Relaxed structures: P6/mmm HfB2(10-11) on P-3m1 SrMg2As2(0001)

5 cells of HfB2(10-11) on 4 of SrMg2As2(0001), with [4-51-3] along [11-20]; the film is strained by −0.2% and −2.6% in the plane and +0.4% along its normal. The learned potential PET-MAD placed the film on the substrate, for up to three pairs of terminations. DFT then relaxed up to 6 Å on each side of the interface, with the rest of the substrate held and the rest of the film rigid, and the same atoms of each slab alone.

The interface (24 As, 60 B, 30 Hf, 24 Mg and 12 Sr atoms), relaxed in r2SCAN+rVV10:
150
Lattice="8.804 0 0 -4.402 7.6245 0 0 0 48" pbc="T T F"
Mg 2.197 1.274 7.301
Mg 6.599 1.274 7.301
Mg -0.004 5.087 7.301
Mg 4.398 5.087 7.301
As -0.003 2.544 7.887
As 4.399 2.544 7.887
As -2.204 6.356 7.887
As 2.198 6.356 7.887
Sr 0.001 0.004 9.898
Sr 4.403 0.004 9.898
Sr -2.2 3.816 9.898
Sr 2.202 3.816 9.898
As 2.201 1.271 11.817
As 6.603 1.271 11.817
As 0 5.083 11.817
As 4.402 5.083 11.817
Mg 0 2.542 12.623
Mg 4.402 2.542 12.623
Mg -2.201 6.354 12.623
Mg 2.201 6.354 12.623
Mg 2.201 1.271 14.522
Mg 6.603 1.271 14.522
Mg 0 5.083 14.522
Mg 4.402 5.083 14.522
As 0 2.542 15.328
As 4.402 2.542 15.328
As -2.201 6.354 15.328
As 2.201 6.354 15.328
Sr 0 0 17.267
Sr 4.402 0 17.267
Sr -2.201 3.812 17.267
Sr 2.201 3.812 17.267
As 2.201 1.271 19.206
As 6.603 1.271 19.206
As 0 5.083 19.206
As 4.402 5.083 19.206
Mg 0 2.542 20.012
Mg 4.402 2.542 20.012
Mg -2.201 6.354 20.012
Mg 2.201 6.354 20.012
Mg 2.201 1.271 21.911
Mg 6.603 1.271 21.911
Mg 0 5.083 21.911
Mg 4.402 5.083 21.911
As 0.006 2.55 22.703
As 4.406 2.564 22.739
As -2.219 6.345 22.705
As 2.21 6.334 22.723
Sr 8.756 0.054 24.601
Sr -2.123 3.809 24.641
Sr -0.009 7.622 24.573
Sr 2.182 3.756 24.679
As 2.083 1.007 26.439
As 0.042 5.221 26.474
As 6.777 1.464 26.605
Mg 0.319 2.76 27.369
Mg 2.073 6.674 27.364
Mg 4.273 1.858 27.457
As 4.152 4.857 27.565
Mg -2.222 6.007 27.555
B 4.756 5.925 29.43
B 3.858 1.267 29.618
B 1.163 2.791 29.587
B -1.459 4.287 29.558
B 2.062 7.327 29.609
Hf 1.591 0.455 29.732
Hf 7.675 1.902 29.802
Hf 5.108 3.44 29.843
Hf 2.425 4.934 29.831
Hf -0.158 6.473 29.823
B -2.447 5.606 30.06
B 3.688 7.118 30.097
B 5.439 0.984 30.183
B 2.786 2.514 30.156
B 0.144 4.045 30.15
B -0.146 0.457 31.571
B 6.01 1.969 31.618
B 3.358 3.496 31.598
B 0.714 5.022 31.617
B -1.917 6.573 31.564
Hf 4.609 5.654 31.929
Hf 3.728 1.079 31.987
Hf 1.073 2.603 31.983
Hf -1.558 4.136 31.988
Hf 1.971 7.167 31.995
B 1.447 0.184 32.282
B 7.61 1.699 32.3
B 4.964 3.227 32.302
B 2.326 4.749 32.301
B -0.318 6.28 32.295
B 1.998 1.138 33.759
B -0.642 2.659 33.763
B 5.518 4.193 33.76
B 2.886 5.712 33.76
B 0.236 7.238 33.763
Hf 8.526 0.234 34.097
Hf 5.885 1.765 34.115
Hf 3.239 3.289 34.11
Hf 0.599 4.816 34.114
Hf -2.047 6.339 34.096
B 3.597 0.855 34.471
B 0.956 2.38 34.471
B -1.686 3.905 34.471
B 4.477 5.43 34.471
B 1.836 6.955 34.471
B 6.796 0.297 35.905
B 4.155 1.822 35.905
B 1.514 3.347 35.905
B -1.127 4.872 35.905
B 5.035 6.397 35.905
Hf 1.866 0.91 36.253
Hf -0.775 2.435 36.253
Hf 5.388 3.96 36.253
Hf 2.747 5.485 36.253
Hf 0.106 7.01 36.253
B 8.39 0.007 36.604
B 5.749 1.532 36.604
B 3.107 3.057 36.604
B 0.466 4.582 36.604
B -2.175 6.107 36.604
B 0.141 0.97 38.06
B 6.304 2.494 38.06
B 3.662 4.019 38.06
B 1.021 5.544 38.06
B -1.62 7.069 38.06
Hf 6.666 0.073 38.365
Hf 4.024 1.598 38.365
Hf 1.383 3.123 38.365
Hf -1.258 4.647 38.365
Hf 4.905 6.172 38.365
B 1.748 0.703 38.741
B -0.893 2.227 38.741
B 5.27 3.752 38.741
B 2.628 5.277 38.741
B -0.013 6.802 38.741
B 4.965 0.171 40.282
B 2.324 1.696 40.282
B -0.317 3.221 40.282
B 5.846 4.745 40.282
B 3.204 6.27 40.282
Hf 0.038 0.786 40.507
Hf 6.2 2.311 40.507
Hf 3.559 3.836 40.507
Hf 0.918 5.361 40.507
Hf -1.723 6.886 40.507
B 3.957 1.473 40.771
B 1.316 2.998 40.771
B -1.325 4.523 40.771
B 4.837 6.047 40.771
B 2.196 7.572 40.771

The strained slab of P6/mmm HfB2(10-11) alone (60 B and 30 Hf atoms), relaxed in r2SCAN+rVV10:
90
Lattice="8.804 0 0 -4.402 7.6245 0 0 0 25.6" pbc="T T F"
B 3.793 1.198 7.191
B 1.152 2.722 7.191
B -1.489 4.247 7.191
B 4.674 5.772 7.191
B 2.033 7.297 7.191
Hf 1.563 0.384 7.424
Hf -1.078 1.909 7.424
Hf 5.084 3.434 7.424
Hf 2.443 4.958 7.424
Hf -0.198 6.483 7.424
B 5.425 0.974 7.716
B 2.784 2.499 7.716
B 0.143 4.024 7.716
B -2.499 5.549 7.716
B 3.664 7.073 7.716
B -0.16 0.449 9.203
B 6.003 1.974 9.203
B 3.361 3.499 9.203
B 0.72 5.024 9.203
B -1.921 6.549 9.203
Hf 3.722 1.074 9.604
Hf 1.081 2.599 9.604
Hf -1.56 4.123 9.604
Hf 4.602 5.648 9.604
Hf 1.961 7.173 9.604
B 1.44 0.172 9.913
B 7.603 1.697 9.913
B 4.962 3.222 9.913
B 2.321 4.747 9.913
B -0.321 6.271 9.913
B 1.996 1.135 11.378
B -0.645 2.66 11.378
B 5.518 4.185 11.378
B 2.877 5.709 11.378
B 0.235 7.234 11.378
Hf 8.522 0.238 11.723
Hf 5.881 1.763 11.723
Hf 3.239 3.288 11.723
Hf 0.598 4.813 11.723
Hf -2.043 6.338 11.723
B 3.594 0.851 12.086
B 0.953 2.376 12.086
B -1.689 3.901 12.086
B 4.474 5.426 12.086
B 1.833 6.951 12.086
B 6.793 0.294 13.521
B 4.152 1.819 13.521
B 1.511 3.344 13.521
B -1.13 4.869 13.521
B 5.032 6.393 13.521
Hf 1.863 0.906 13.868
Hf -0.778 2.431 13.868
Hf 5.385 3.956 13.868
Hf 2.744 5.481 13.868
Hf 0.103 7.006 13.868
B 8.387 0.004 14.22
B 5.746 1.529 14.22
B 3.104 3.054 14.22
B 0.463 4.579 14.22
B -2.178 6.103 14.22
B 0.138 0.966 15.675
B 6.301 2.491 15.675
B 3.659 4.016 15.675
B 1.018 5.541 15.675
B -1.623 7.066 15.675
Hf 6.663 0.069 15.98
Hf 4.021 1.594 15.98
Hf 1.38 3.119 15.98
Hf -1.261 4.644 15.98
Hf 4.902 6.169 15.98
B 1.745 0.699 16.356
B -0.896 2.224 16.356
B 5.267 3.749 16.356
B 2.625 5.274 16.356
B -0.016 6.798 16.356
B 4.962 0.167 17.898
B 2.321 1.692 17.898
B -0.32 3.217 17.898
B 5.843 4.742 17.898
B 3.201 6.267 17.898
Hf 0.035 0.783 18.122
Hf 6.197 2.308 18.122
Hf 3.556 3.833 18.122
Hf 0.915 5.357 18.122
Hf -1.726 6.882 18.122
B 3.954 1.469 18.387
B 1.313 2.994 18.387
B -1.329 4.519 18.387
B 4.834 6.044 18.387
B 2.193 7.569 18.387
